Relaxed surfaces of Fe5Si2B (I4/mcm)

Miller indices refer to the conventional cell with roughly a = 8.7 Å, c = 4.4 Å. A slab's termination, or an adsorbate's site, needn't be the most stable one. Unless it was free, the lattice is the bulk crystal's, which may come from another functional.

A (001) slab (16 B, 80 Fe and 32 Si atoms), relaxed in r2SCAN:
128
Lattice="12.3329 0 0 0 12.3296 0 0 0 22.9743" pbc="T T F"
Fe 9.25 3.082 6.966
Fe 3.083 9.247 6.966
B 0 0 7.668
B 6.166 6.165 7.668
Si 3.063 0.93 8.15
Fe 10.63 0.928 8.215
Si 7.07 3.075 8.156
Si 11.43 3.09 8.156
Si 3.104 5.235 8.15
Fe 7.87 5.237 8.215
Fe 4.463 7.093 8.215
Si 9.229 7.095 8.15
Si 0.903 9.239 8.156
Si 5.263 9.255 8.156
Fe 1.703 11.402 8.215
Si 9.27 11.399 8.15
Fe 7.892 0.912 8.296
Fe 0.886 1.639 8.301
Fe 5.28 4.526 8.301
Fe 10.607 5.253 8.296
Fe 1.726 7.077 8.296
Fe 7.053 7.804 8.301
Fe 11.446 10.691 8.301
Fe 4.441 11.417 8.296
Fe 5.265 1.609 8.366
Fe 0.901 4.556 8.366
Fe 11.432 7.774 8.366
Fe 7.068 10.72 8.366
Fe 3.083 3.082 8.999
Fe 9.25 9.247 8.999
Fe 9.25 3.082 9.212
Fe 3.083 9.247 9.212
B 6.166 0 9.4
B 0 6.165 9.4
B 0 0 9.507
B 6.166 6.165 9.507
Fe 4.427 0.847 10.431
Fe 1.747 0.856 10.419
Si 9.264 1.038 10.406
Fe 7.04 1.754 10.414
Fe 11.463 1.771 10.4
Si 1.034 3.077 10.352
Si 5.132 3.087 10.352
Fe 7.036 4.394 10.4
Fe 11.459 4.411 10.414
Si 9.236 5.127 10.406
Fe 1.739 5.318 10.431
Fe 4.42 5.309 10.419
Fe 7.913 7.021 10.419
Fe 10.594 7.011 10.431
Si 3.097 7.203 10.406
Fe 0.874 7.918 10.414
Fe 5.296 7.936 10.4
Si 7.201 9.242 10.352
Si 11.299 9.252 10.352
Fe 0.87 10.558 10.4
Fe 5.293 10.576 10.414
Si 3.069 11.292 10.406
Fe 7.905 11.483 10.431
Fe 10.586 11.474 10.419
Fe 3.083 3.082 11.409
Fe 9.25 9.247 11.409
B 0 0 11.476
B 6.166 0 11.498
B 0 6.165 11.498
B 6.166 6.165 11.476
Fe 9.25 3.082 11.566
Fe 3.083 9.247 11.566
Fe 10.594 0.847 12.543
Fe 7.905 5.318 12.543
Fe 4.427 7.011 12.543
Fe 1.739 11.483 12.543
Fe 7.913 0.856 12.555
Si 3.097 1.038 12.568
Fe 0.874 1.754 12.561
Fe 5.296 1.771 12.574
Si 7.201 3.077 12.622
Si 11.299 3.087 12.622
Fe 0.87 4.394 12.574
Fe 5.293 4.411 12.561
Si 3.069 5.127 12.568
Fe 10.586 5.309 12.555
Fe 1.747 7.021 12.555
Si 9.264 7.203 12.568
Fe 7.04 7.918 12.561
Fe 11.463 7.936 12.574
Si 1.034 9.242 12.622
Si 5.132 9.252 12.622
Fe 7.036 10.558 12.574
Fe 11.459 10.576 12.561
Si 9.236 11.292 12.568
Fe 4.42 11.474 12.555
B 6.166 0 13.467
B 0 6.165 13.467
B 0 0 13.575
B 6.166 6.165 13.575
Fe 3.083 3.082 13.762
Fe 9.25 9.247 13.762
Fe 9.25 3.082 13.975
Fe 3.083 9.247 13.975
Fe 11.432 1.609 14.608
Fe 7.068 4.556 14.608
Fe 5.265 7.774 14.608
Fe 0.901 10.72 14.608
Fe 1.726 0.912 14.678
Fe 7.053 1.639 14.674
Fe 11.446 4.526 14.674
Fe 4.441 5.253 14.678
Fe 7.892 7.077 14.678
Fe 0.886 7.804 14.674
Fe 5.28 10.691 14.674
Fe 10.607 11.417 14.678
Fe 4.463 0.928 14.76
Si 9.229 0.93 14.824
Si 0.903 3.075 14.818
Si 5.263 3.09 14.818
Fe 1.703 5.237 14.76
Si 9.27 5.235 14.824
Si 3.063 7.095 14.824
Fe 10.63 7.093 14.76
Si 7.07 9.239 14.818
Si 11.43 9.255 14.818
Si 3.104 11.399 14.824
Fe 7.87 11.402 14.76
B 6.166 0 15.306
B 0 6.165 15.306
Fe 3.083 3.082 16.008
Fe 9.25 9.247 16.008

A (001) slab with CO2H added as an adsorbate (16 B, 1 C, 80 Fe, 1 H, 2 O and 32 Si atoms, net moment 1 μB), relaxed in r2SCAN with the first 68 atoms held:
132
Lattice="0 12.3296 0 -12.3329 0 0 0 0 22.9743" pbc="T T F"
Fe -3.083 3.082 5.716
Fe -9.25 9.247 5.716
B 0 0 6.418
B -6.166 6.165 6.418
Si -9.27 0.93 6.9
Si -5.263 3.075 6.906
Si -0.903 3.09 6.906
Si -9.229 5.235 6.9
Si -3.104 7.095 6.9
Si -11.43 9.239 6.906
Si -7.07 9.255 6.906
Si -3.063 11.399 6.9
Fe -4.441 0.912 7.046
Fe -1.703 0.928 6.965
Fe -4.463 5.237 6.965
Fe -1.726 5.253 7.046
Fe -10.607 7.077 7.046
Fe -7.87 7.093 6.965
Fe -10.63 11.402 6.965
Fe -7.892 11.417 7.046
Fe -11.446 1.639 7.051
Fe -7.068 1.609 7.116
Fe -7.053 4.526 7.051
Fe -11.432 4.556 7.116
Fe -5.28 7.804 7.051
Fe -0.901 7.774 7.116
Fe -5.265 10.72 7.116
Fe -0.886 10.691 7.051
Fe -9.25 3.082 7.749
Fe -3.083 9.247 7.749
Fe -3.083 3.082 7.962
Fe -9.25 9.247 7.962
B -6.166 0 8.15
B 0 6.165 8.15
B 0 0 8.257
B -6.166 6.165 8.257
Si -11.299 3.077 9.102
Si -7.201 3.087 9.102
Si -5.132 9.242 9.102
Si -1.034 9.252 9.102
Fe -7.905 0.847 9.181
Fe -10.586 0.856 9.169
Si -3.069 1.038 9.156
Fe -5.293 1.754 9.164
Fe -0.87 1.771 9.15
Fe -5.296 4.394 9.15
Fe -0.874 4.411 9.164
Si -3.097 5.127 9.156
Fe -10.594 5.318 9.181
Fe -7.913 5.309 9.169
Fe -4.42 7.021 9.169
Fe -1.739 7.011 9.181
Si -9.236 7.203 9.156
Fe -11.459 7.918 9.164
Fe -7.036 7.936 9.15
Fe -11.463 10.558 9.15
Fe -7.04 10.576 9.164
Si -9.264 11.292 9.156
Fe -4.427 11.483 9.181
Fe -1.747 11.474 9.169
B -6.166 0 10.248
B 0 0 10.226
Fe -9.25 3.082 10.159
B -6.166 6.165 10.226
B 0 6.165 10.248
Fe -3.083 9.247 10.159
Fe -3.083 3.082 10.316
Fe -9.25 9.247 10.316
Fe -1.735 0.838 11.303
Fe -4.422 0.854 11.298
Fe -11.456 1.759 11.311
Fe -7.035 1.778 11.313
Fe -11.467 4.389 11.319
Fe -7.034 4.409 11.305
Si -9.264 5.128 11.314
Fe -4.426 5.314 11.292
Fe -1.752 5.304 11.303
Fe -10.589 7.022 11.307
Fe -7.9 7.013 11.287
Si -3.074 7.203 11.347
Fe -5.29 7.92 11.304
Fe -0.871 7.935 11.288
Fe -5.3 10.555 11.306
Fe -0.879 10.579 11.311
Fe -10.591 11.483 11.287
Fe -7.918 11.471 11.303
Si -9.237 1.05 11.351
Si -5.128 3.078 11.369
Si -1.038 3.083 11.359
Si -11.304 9.245 11.362
Si -7.2 9.25 11.364
Si -3.089 11.291 11.367
B -6.175 0.001 12.196
B -0.019 6.168 12.198
B -6.152 6.165 12.301
B -0.008 12.319 12.274
Fe -3.102 9.252 12.536
Fe -9.241 3.118 12.579
Fe -3.082 3.088 12.724
Fe -9.25 9.247 12.723
Fe -0.887 1.633 13.343
Fe -10.673 0.859 13.424
Fe -5.273 1.651 13.421
Fe -5.27 4.536 13.366
Fe -0.885 4.5 13.426
Fe -10.653 5.298 13.431
Fe -7.868 5.281 13.375
Fe -11.434 7.819 13.419
Fe -7.047 7.782 13.356
Si -0.923 9.233 13.42
Fe -11.436 10.711 13.366
Fe -7.055 10.652 13.427
Fe -4.491 11.453 13.428
Fe -7.835 0.868 13.46
Si -3.084 0.935 13.529
Fe -4.492 7.045 13.46
Fe -1.676 7.057 13.475
Fe -1.687 11.44 13.55
Si -11.386 3.082 13.626
Si -7.1 3.074 13.61
Si -3.065 5.245 13.559
Si -9.253 7.121 13.603
Si -5.22 9.241 13.589
Si -9.23 11.393 13.568
B -0.002 6.161 14.052
B -6.162 12.315 14.051
Fe -9.25 2.328 14.753
Fe -3.028 8.691 14.788
C -1.82 11.047 15.495
H -0.723 0.192 15.864
O -2.467 10.121 16.044
O -1.178 11.831 16.37

A (001) slab (16 B, 80 Fe and 32 Si atoms), relaxed in r2SCAN with the first 68 atoms held:
128
Lattice="0 12.3296 0 -12.3329 0 0 0 0 22.9743" pbc="T T F"
Fe -3.083 3.082 5.716
Fe -9.25 9.247 5.716
B 0 0 6.418
B -6.166 6.165 6.418
Si -9.27 0.93 6.9
Si -5.263 3.075 6.906
Si -0.903 3.09 6.906
Si -9.229 5.235 6.9
Si -3.104 7.095 6.9
Si -11.43 9.239 6.906
Si -7.07 9.255 6.906
Si -3.063 11.399 6.9
Fe -4.441 0.912 7.046
Fe -1.703 0.928 6.965
Fe -4.463 5.237 6.965
Fe -1.726 5.253 7.046
Fe -10.607 7.077 7.046
Fe -7.87 7.093 6.965
Fe -10.63 11.402 6.965
Fe -7.892 11.417 7.046
Fe -11.446 1.639 7.051
Fe -7.068 1.609 7.116
Fe -7.053 4.526 7.051
Fe -11.432 4.556 7.116
Fe -5.28 7.804 7.051
Fe -0.901 7.774 7.116
Fe -5.265 10.72 7.116
Fe -0.886 10.691 7.051
Fe -9.25 3.082 7.749
Fe -3.083 9.247 7.749
Fe -3.083 3.082 7.962
Fe -9.25 9.247 7.962
B -6.166 0 8.15
B 0 6.165 8.15
B 0 0 8.257
B -6.166 6.165 8.257
Si -11.299 3.077 9.102
Si -7.201 3.087 9.102
Si -5.132 9.242 9.102
Si -1.034 9.252 9.102
Fe -7.905 0.847 9.181
Fe -10.586 0.856 9.169
Si -3.069 1.038 9.156
Fe -5.293 1.754 9.164
Fe -0.87 1.771 9.15
Fe -5.296 4.394 9.15
Fe -0.874 4.411 9.164
Si -3.097 5.127 9.156
Fe -10.594 5.318 9.181
Fe -7.913 5.309 9.169
Fe -4.42 7.021 9.169
Fe -1.739 7.011 9.181
Si -9.236 7.203 9.156
Fe -11.459 7.918 9.164
Fe -7.036 7.936 9.15
Fe -11.463 10.558 9.15
Fe -7.04 10.576 9.164
Si -9.264 11.292 9.156
Fe -4.427 11.483 9.181
Fe -1.747 11.474 9.169
B -6.166 0 10.248
B 0 0 10.226
Fe -9.25 3.082 10.159
B -6.166 6.165 10.226
B 0 6.165 10.248
Fe -3.083 9.247 10.159
Fe -3.083 3.082 10.316
Fe -9.25 9.247 10.316
Fe -1.736 0.849 11.286
Fe -4.422 0.857 11.308
Si -9.237 1.05 11.349
Fe -11.456 1.759 11.312
Fe -7.036 1.777 11.313
Fe -11.466 4.389 11.319
Fe -7.034 4.407 11.304
Si -9.264 5.127 11.314
Fe -4.424 5.316 11.287
Fe -1.75 5.307 11.301
Fe -10.588 7.021 11.308
Fe -7.903 7.013 11.287
Si -3.071 7.215 11.35
Fe -5.289 7.924 11.312
Fe -0.869 7.942 11.313
Fe -5.299 10.554 11.319
Fe -0.867 10.572 11.304
Si -3.097 11.292 11.314
Fe -10.589 11.481 11.287
Fe -7.917 11.472 11.301
Si -5.128 3.077 11.368
Si -1.036 3.086 11.36
Si -11.294 9.242 11.368
Si -7.203 9.25 11.36
B -6.178 0.002 12.198
B -0.011 6.167 12.198
B -6.162 6.161 12.282
B -12.328 12.326 12.281
Fe -9.24 3.117 12.576
Fe -3.074 9.283 12.576
Fe -3.077 3.077 12.723
Fe -9.243 9.242 12.724
Fe -10.669 0.856 13.428
Fe -0.884 1.621 13.353
Fe -5.279 1.651 13.424
Fe -5.275 4.529 13.36
Fe -0.887 4.488 13.423
Fe -10.651 5.294 13.432
Fe -7.87 5.283 13.372
Fe -4.502 7.02 13.428
Fe -11.445 7.815 13.423
Fe -7.049 7.784 13.354
Fe -11.44 10.696 13.36
Fe -7.053 10.654 13.422
Fe -4.484 11.46 13.431
Fe -1.702 11.451 13.373
Fe -7.839 0.868 13.46
Fe -1.673 7.031 13.459
Si -3.091 0.958 13.611
Si -11.383 3.08 13.616
Si -7.106 3.074 13.613
Si -3.068 5.221 13.566
Si -9.257 7.121 13.61
Si -5.216 9.245 13.616
Si -0.938 9.238 13.611
Si -9.234 11.387 13.565
B -0.002 6.148 14.049
B -6.168 12.313 14.05
Fe -9.251 2.333 14.751
Fe -3.082 8.497 14.751

A (001) slab with CO2H added as an adsorbate (16 B, 1 C, 80 Fe, 1 H, 2 O and 32 Si atoms, net moment 0.3 μB), relaxed in r2SCAN with the first 68 atoms held:
132
Lattice="0 12.3296 0 -12.3329 0 0 0 0 22.9743" pbc="T T F"
Fe -3.083 3.082 5.716
Fe -9.25 9.247 5.716
B 0 0 6.418
B -6.166 6.165 6.418
Si -9.27 0.93 6.9
Si -5.263 3.075 6.906
Si -0.903 3.09 6.906
Si -9.229 5.235 6.9
Si -3.104 7.095 6.9
Si -11.43 9.239 6.906
Si -7.07 9.255 6.906
Si -3.063 11.399 6.9
Fe -4.441 0.912 7.046
Fe -1.703 0.928 6.965
Fe -4.463 5.237 6.965
Fe -1.726 5.253 7.046
Fe -10.607 7.077 7.046
Fe -7.87 7.093 6.965
Fe -10.63 11.402 6.965
Fe -7.892 11.417 7.046
Fe -11.446 1.639 7.051
Fe -7.068 1.609 7.116
Fe -7.053 4.526 7.051
Fe -11.432 4.556 7.116
Fe -5.28 7.804 7.051
Fe -0.901 7.774 7.116
Fe -5.265 10.72 7.116
Fe -0.886 10.691 7.051
Fe -9.25 3.082 7.749
Fe -3.083 9.247 7.749
Fe -3.083 3.082 7.962
Fe -9.25 9.247 7.962
B -6.166 0 8.15
B 0 6.165 8.15
B 0 0 8.257
B -6.166 6.165 8.257
Si -11.299 3.077 9.102
Si -7.201 3.087 9.102
Si -5.132 9.242 9.102
Si -1.034 9.252 9.102
Fe -7.905 0.847 9.181
Fe -10.586 0.856 9.169
Si -3.069 1.038 9.156
Fe -5.293 1.754 9.164
Fe -0.87 1.771 9.15
Fe -5.296 4.394 9.15
Fe -0.874 4.411 9.164
Si -3.097 5.127 9.156
Fe -10.594 5.318 9.181
Fe -7.913 5.309 9.169
Fe -4.42 7.021 9.169
Fe -1.739 7.011 9.181
Si -9.236 7.203 9.156
Fe -11.459 7.918 9.164
Fe -7.036 7.936 9.15
Fe -11.463 10.558 9.15
Fe -7.04 10.576 9.164
Si -9.264 11.292 9.156
Fe -4.427 11.483 9.181
Fe -1.747 11.474 9.169
B -6.166 0 10.248
B 0 0 10.226
Fe -9.25 3.082 10.159
B -6.166 6.165 10.226
B 0 6.165 10.248
Fe -3.083 9.247 10.159
Fe -3.083 3.082 10.316
Fe -9.25 9.247 10.316
Fe -1.738 0.846 11.286
Fe -4.416 0.855 11.299
Fe -11.457 1.758 11.304
Fe -7.033 1.771 11.288
Fe -11.466 4.39 11.306
Fe -7.054 4.427 11.334
Fe -4.435 5.313 11.29
Fe -1.747 5.304 11.309
Fe -10.585 7.024 11.294
Fe -7.895 7.019 11.294
Si -3.067 7.198 11.31
Fe -5.295 7.919 11.304
Fe -0.866 7.942 11.316
Fe -5.295 10.553 11.312
Fe -0.875 10.571 11.312
Fe -10.591 11.484 11.287
Fe -7.915 11.474 11.297
Si -9.238 1.046 11.362
Si -5.141 3.079 11.352
Si -1.035 3.084 11.367
Si -9.255 5.133 11.371
Si -11.295 9.245 11.362
Si -7.2 9.254 11.353
Si -3.094 11.278 11.353
B -12.332 6.166 12.187
B -6.17 12.327 12.205
B -12.323 0.002 12.281
B -6.171 6.162 12.319
Fe -9.265 3.097 12.55
Fe -3.089 9.209 12.576
Fe -3.099 3.081 12.722
Fe -9.239 9.275 12.713
Fe -0.884 1.629 13.358
Fe -5.26 1.66 13.42
Si -7.096 3.045 13.438
Fe -5.258 4.525 13.36
Fe -0.882 4.499 13.424
Fe -10.657 5.293 13.425
Fe -4.456 7.047 13.37
Fe -1.681 7.035 13.428
Fe -11.455 7.833 13.418
Fe -7.059 7.808 13.356
Fe -11.434 10.698 13.355
Fe -7.057 10.672 13.421
Fe -1.652 11.47 13.427
Fe -10.672 0.874 13.454
Fe -7.832 0.871 13.461
Si -9.269 7.116 13.483
Fe -4.491 11.459 13.459
Si -3.086 0.931 13.556
Si -11.375 3.084 13.599
Si -3.064 5.208 13.606
Fe -7.839 5.279 13.589
Si -0.946 9.248 13.622
Si -5.225 9.255 13.613
Si -9.237 11.411 13.571
B -12.331 6.166 14.039
B -6.16 0.002 14.06
Fe -9.184 2.466 14.794
Fe -3.079 10 14.753
O -7.706 5.251 15.622
O -8.789 3.44 16.425
C -8.139 4.52 16.539
H -7.935 4.849 17.568
